Relaxed surfaces of Ta2N3 (Pnma)

Miller indices refer to the conventional cell with roughly a = 8.2 Å, b = 3.0 Å, c = 8.1 Å. A slab's termination, or an adsorbate's site, needn't be the most stable one. Unless it was free, the lattice is the bulk crystal's, which may come from another functional.

A (100) slab with NH3 added as an adsorbate (H3N73Ta48), relaxed in r2SCAN with the first 60 atoms held:
124
Lattice="2.9811 8.1478 0 -8.9432 0 0 0 0 30.7844" pbc="T T F"
N -8.198 1.04 5.718
N -5.217 1.04 5.718
N -2.236 1.04 5.718
Ta -6.707 0.165 6.494
Ta -3.726 0.165 6.494
Ta -0.745 0.165 6.494
N -5.217 6.684 6.982
N -2.236 6.684 6.982
N 0.745 6.684 6.982
N -6.707 3.712 7.071
N -3.726 3.712 7.071
N -0.745 3.712 7.071
Ta -6.707 5.536 7.868
Ta -3.726 5.536 7.868
Ta -0.745 5.536 7.868
Ta -5.217 2.768 8.099
Ta -2.236 2.768 8.099
Ta 0.745 2.768 8.099
N -6.707 1.063 8.259
N -3.726 1.063 8.259
N -0.745 1.063 8.259
N -5.217 4.612 9.07
N -2.236 4.612 9.07
N 0.745 4.612 9.07
N -3.726 6.812 9.593
N -0.745 6.812 9.593
N 2.236 6.812 9.593
Ta -8.198 0.137 9.679
Ta -5.217 0.137 9.679
Ta -2.236 0.137 9.679
N -5.217 2.406 10.231
N -2.236 2.406 10.231
N 0.745 2.406 10.231
Ta -6.707 3.92 10.514
Ta -3.726 3.92 10.514
Ta -0.745 3.92 10.514
N -6.707 0.46 11.167
N -3.726 0.46 11.167
N -0.745 0.46 11.167
N -5.217 5.127 11.655
N -2.236 5.127 11.655
N 0.745 5.127 11.655
Ta -3.726 6.632 11.875
Ta -0.745 6.632 11.875
Ta 2.236 6.632 11.875
Ta -8.198 1.556 12.319
Ta -5.217 1.556 12.319
Ta -2.236 1.556 12.319
N -6.707 3.076 12.5
N -3.726 3.076 12.5
N -0.745 3.076 12.5
N -5.217 7.783 13.093
N -2.236 7.783 13.093
N 0.745 7.783 13.093
Ta -5.217 4.157 13.685
Ta -2.236 4.157 13.685
Ta 0.745 4.157 13.685
N -6.707 5.726 13.852
N -3.726 5.726 13.852
N -0.745 5.726 13.852
N -8.198 1.657 14.432
N -5.214 1.658 14.432
N -2.237 1.658 14.432
Ta -6.708 0.094 14.595
Ta -3.725 0.092 14.595
Ta -0.745 0.094 14.597
N -6.709 3.707 15.201
N -3.726 3.708 15.197
N -0.743 3.706 15.201
N -5.22 7.156 15.783
N -2.233 7.154 15.78
N 0.746 7.153 15.784
Ta -6.707 5.634 15.961
Ta -3.726 5.637 15.961
Ta -0.746 5.633 15.962
Ta -5.203 2.574 16.411
Ta -2.251 2.571 16.412
Ta 0.746 2.563 16.402
N -6.706 1.075 16.626
N -3.725 1.066 16.633
N -0.747 1.075 16.631
N -2.232 4.55 17.122
N 0.746 4.538 17.123
N -5.221 4.552 17.122
Ta -5.219 7.989 17.781
Ta -2.235 7.986 17.771
Ta 0.748 7.979 17.782
N -3.726 6.479 18.043
N -0.741 6.466 18.063
N 2.232 6.469 18.065
N -5.222 2.775 18.64
N -2.228 2.774 18.64
N 0.744 2.765 18.636
Ta -3.726 4.258 18.64
Ta -6.717 4.277 18.666
Ta -0.736 4.276 18.666
N -6.708 0.581 19.184
N -3.723 0.557 19.193
N -0.745 0.566 19.199
N -5.193 5.2 20.041
N -2.261 5.199 20.038
N 0.748 5.144 20.053
Ta -3.73 6.911 20.162
Ta -0.737 6.88 20.196
Ta 2.234 6.886 20.197
Ta -8.198 1.517 20.389
Ta -5.213 1.49 20.381
Ta -2.234 1.484 20.386
N -6.682 2.692 21.239
N -3.726 2.684 21.197
N -0.768 2.693 21.241
N -5.208 7.888 21.235
N -2.242 7.862 21.23
N 0.746 7.864 21.246
Ta -5.216 4.272 21.783
Ta -2.237 4.273 21.781
Ta 0.745 4.274 21.937
N -6.68 5.211 22.565
N -0.771 5.215 22.557
N -3.726 4.99 22.707
H -7.408 2.232 23.832
N 0.745 2.87 23.829
H -0.088 2.29 23.88
H 0.788 3.429 24.675
